Relaxed structures from a DFT study of these cases:
- B in place of one Ti atom 1.3 Å below the Al-terminated γ-TiAl(110) surface; indices of the four-atom cell
- B in place of one Ti atom 4.2 Å below the Al-terminated γ-TiAl(110) surface; indices of the four-atom cell

They can include metastable forms, forms that only their symmetry keeps from distorting, and reference structures, such as a clean host or a free molecule. Many lattices were held, and may come from another functional. Learned potentials proposed many of the starting structures, and made any amorphous part.

A slab (30 Al, 1 B and 23 Ti atoms), relaxed in rev-vdW-DF2 with the first 18 atoms held:
54
Lattice="8.5959 0 0 -2.7507 7.9604 0 0 0 24.7" pbc="T T F"
Al 4.298 0 5.5
Al -0.459 1.327 5.5
Al 3.381 2.654 5.5
Al -1.375 3.98 5.5
Al 2.464 5.307 5.5
Al -2.292 6.634 5.5
Ti 1.92 0.663 6.904
Ti 5.759 1.99 6.904
Ti 1.003 3.317 6.904
Ti 4.842 4.644 6.904
Ti 0.086 5.97 6.904
Ti 3.925 7.297 6.904
Al 4.298 0 8.307
Al -0.459 1.327 8.307
Al 3.381 2.654 8.307
Al -1.375 3.98 8.307
Al 2.464 5.307 8.307
Al -2.292 6.634 8.307
Ti 1.92 0.662 9.712
Ti 5.77 1.99 9.733
Ti 4.832 4.643 9.733
Ti 0.085 5.971 9.712
Ti 3.925 7.297 9.719
Ti 1.003 3.317 9.765
Al 4.295 0.004 11.113
Al -0.457 1.337 11.119
Al 3.378 2.656 11.123
Al -1.372 3.976 11.123
Al 2.463 5.296 11.118
Al -2.289 6.629 11.112
Ti 1.899 0.675 12.471
Ti 5.79 1.991 12.516
Ti 4.812 4.64 12.516
Ti 0.107 5.956 12.472
Ti 3.926 7.296 12.476
Ti 1.003 3.315 12.671
Al 8.095 1.312 13.907
Al 3.405 2.676 13.894
Al 7.198 3.953 13.895
Al 2.508 5.318 13.908
Al -2.258 6.651 13.898
Al 1.514 7.939 13.897
Ti 1.866 0.853 15.247
Ti 0.141 5.775 15.248
Ti 5.591 1.952 15.384
Ti 5.012 4.677 15.384
Ti 3.926 7.295 15.356
B 1.003 3.317 15.938
Al -0.423 1.427 16.586
Al 3.262 2.751 16.599
Al -1.257 3.879 16.6
Al 2.431 5.204 16.586
Al -2.149 6.714 16.611
Al 1.405 7.876 16.611

A slab (30 Al, 1 B and 23 Ti atoms), relaxed in rev-vdW-DF2 with the first 18 atoms held:
54
Lattice="8.5959 0 0 -2.7507 7.9604 0 0 0 24.7" pbc="T T F"
Al 4.298 0 5.5
Al -0.459 1.327 5.5
Al 3.381 2.654 5.5
Al -1.375 3.98 5.5
Al 2.464 5.307 5.5
Al -2.292 6.634 5.5
Ti 1.92 0.663 6.904
Ti 5.759 1.99 6.904
Ti 1.003 3.317 6.904
Ti 4.842 4.644 6.904
Ti 0.086 5.97 6.904
Ti 3.925 7.297 6.904
Al 4.298 0 8.307
Al -0.459 1.327 8.307
Al 3.381 2.654 8.307
Al -1.375 3.98 8.307
Al 2.464 5.307 8.307
Al -2.292 6.634 8.307
Ti 1.909 0.659 9.72
Ti 5.78 1.996 9.74
Ti 4.831 4.641 9.726
Ti 0.084 5.968 9.7
Ti 3.934 7.3 9.721
Ti 0.996 3.313 9.783
Al 4.288 0.014 11.102
Al -0.451 1.347 11.14
Al 3.364 2.665 11.13
Al -1.362 3.974 11.132
Al 2.455 5.283 11.118
Al -2.291 6.639 11.106
Ti 0.098 5.967 12.433
Ti 1.89 0.687 12.501
Ti 5.785 2 12.505
Ti 4.836 4.664 12.483
Ti 3.922 7.3 12.462
Ti 1.026 3.313 12.844
Al 4.246 0.028 13.877
Al 8.064 1.28 13.935
Al 3.506 2.669 13.877
Al 7.138 4.035 13.87
Al 2.498 5.342 13.881
Al -2.284 6.678 13.884
B 1.958 3.546 15.158
Ti 0.136 5.916 15.169
Ti 1.822 1.046 15.303
Ti 5.757 1.962 15.344
Ti 3.801 7.27 15.304
Ti 4.845 4.717 15.367
Al -0.001 3.322 16.019
Al -2.157 6.737 16.53
Al 4.101 0.017 16.556
Al 2.429 5.272 16.631
Al 3.508 2.773 16.675
Al 7.923 1.021 16.803

A slab (30 Al, 1 B and 23 Ti atoms), relaxed in rev-vdW-DF2 with the first 18 atoms held:
54
Lattice="8.5959 0 0 -2.7507 7.9604 0 0 0 24.7" pbc="T T F"
Al 4.298 0 5.5
Al -0.459 1.327 5.5
Al 3.381 2.654 5.5
Al -1.375 3.98 5.5
Al 2.464 5.307 5.5
Al -2.292 6.634 5.5
Ti 1.92 0.663 6.904
Ti 5.759 1.99 6.904
Ti 1.003 3.317 6.904
Ti 4.842 4.644 6.904
Ti 0.086 5.97 6.904
Ti 3.925 7.297 6.904
Al 4.298 0 8.307
Al -0.459 1.327 8.307
Al 3.381 2.654 8.307
Al -1.375 3.98 8.307
Al 2.464 5.307 8.307
Al -2.292 6.634 8.307
Ti 1.957 0.669 9.722
Ti 0.97 3.312 9.72
Ti 4.86 4.641 9.694
Ti 0.087 5.971 9.699
Ti 3.906 7.301 9.697
Ti 5.771 1.994 9.958
Al 4.271 0.003 11.112
Al -0.449 1.366 11.103
Al 3.376 2.619 11.095
Al -1.345 3.97 11.117
Al 2.498 5.33 11.093
Al 6.271 6.614 11.095
B 5.915 2.057 12.434
Ti 1.816 0.632 12.461
Ti 1.125 3.354 12.46
Ti 4.904 4.415 12.458
Ti 0.084 5.967 12.471
Ti 3.877 7.535 12.46
Al -0.43 1.362 13.842
Al 3.355 2.623 13.849
Al -1.337 3.989 13.832
Al 1.508 7.942 13.841
Al 2.484 5.325 13.868
Al 6.282 6.618 13.866
Ti 5.768 1.993 14.933
Ti 1.967 0.672 15.303
Ti 0.955 3.309 15.3
Ti 4.852 4.658 15.263
Ti 0.087 5.971 15.347
Ti 3.91 7.282 15.261
Al 8.072 1.319 16.537
Al 3.447 2.661 16.541
Al 4.35 0.047 16.555
Al 7.165 3.933 16.551
Al 2.487 5.298 16.592
Al 6.278 6.642 16.588

A slab (30 Al, 1 B and 23 Ti atoms), relaxed in rev-vdW-DF2 with the first 18 atoms held:
54
Lattice="8.5959 0 0 -2.7507 7.9604 0 0 0 24.7" pbc="T T F"
Al 4.298 0 5.5
Al -0.459 1.327 5.5
Al 3.381 2.654 5.5
Al -1.375 3.98 5.5
Al 2.464 5.307 5.5
Al -2.292 6.634 5.5
Ti 1.92 0.663 6.904
Ti 5.759 1.99 6.904
Ti 1.003 3.317 6.904
Ti 4.842 4.644 6.904
Ti 0.086 5.97 6.904
Ti 3.925 7.297 6.904
Al 4.298 0 8.307
Al -0.459 1.327 8.307
Al 3.381 2.654 8.307
Al -1.375 3.98 8.307
Al 2.464 5.307 8.307
Al -2.292 6.634 8.307
Ti 1.954 0.668 9.72
Ti 0.967 3.312 9.72
Ti 4.861 4.64 9.694
Ti 0.085 5.97 9.697
Ti 3.908 7.301 9.694
Ti 5.754 1.989 9.956
Al 4.27 0.008 11.114
Al -0.453 1.364 11.097
Al 3.373 2.616 11.098
Al -1.349 3.975 11.112
Al 2.497 5.328 11.092
Al 6.271 6.612 11.092
B 5.698 1.965 12.423
Ti 1.805 0.628 12.456
Ti 1.111 3.351 12.457
Ti 4.894 4.409 12.456
Ti 0.086 5.972 12.467
Ti 3.867 7.53 12.456
Al -0.429 1.359 13.844
Al 3.352 2.621 13.841
Al -1.336 4 13.838
Al 1.508 7.946 13.836
Al 2.485 5.326 13.863
Al 6.284 6.617 13.863
Ti 5.756 1.989 14.92
Ti 1.962 0.669 15.297
Ti 0.961 3.314 15.299
Ti 4.853 4.656 15.254
Ti 0.085 5.97 15.343
Ti 3.918 7.288 15.256
Al 4.353 0.048 16.55
Al 8.072 1.324 16.535
Al 3.449 2.659 16.533
Al 7.167 3.933 16.55
Al 2.49 5.303 16.586
Al 6.28 6.64 16.587
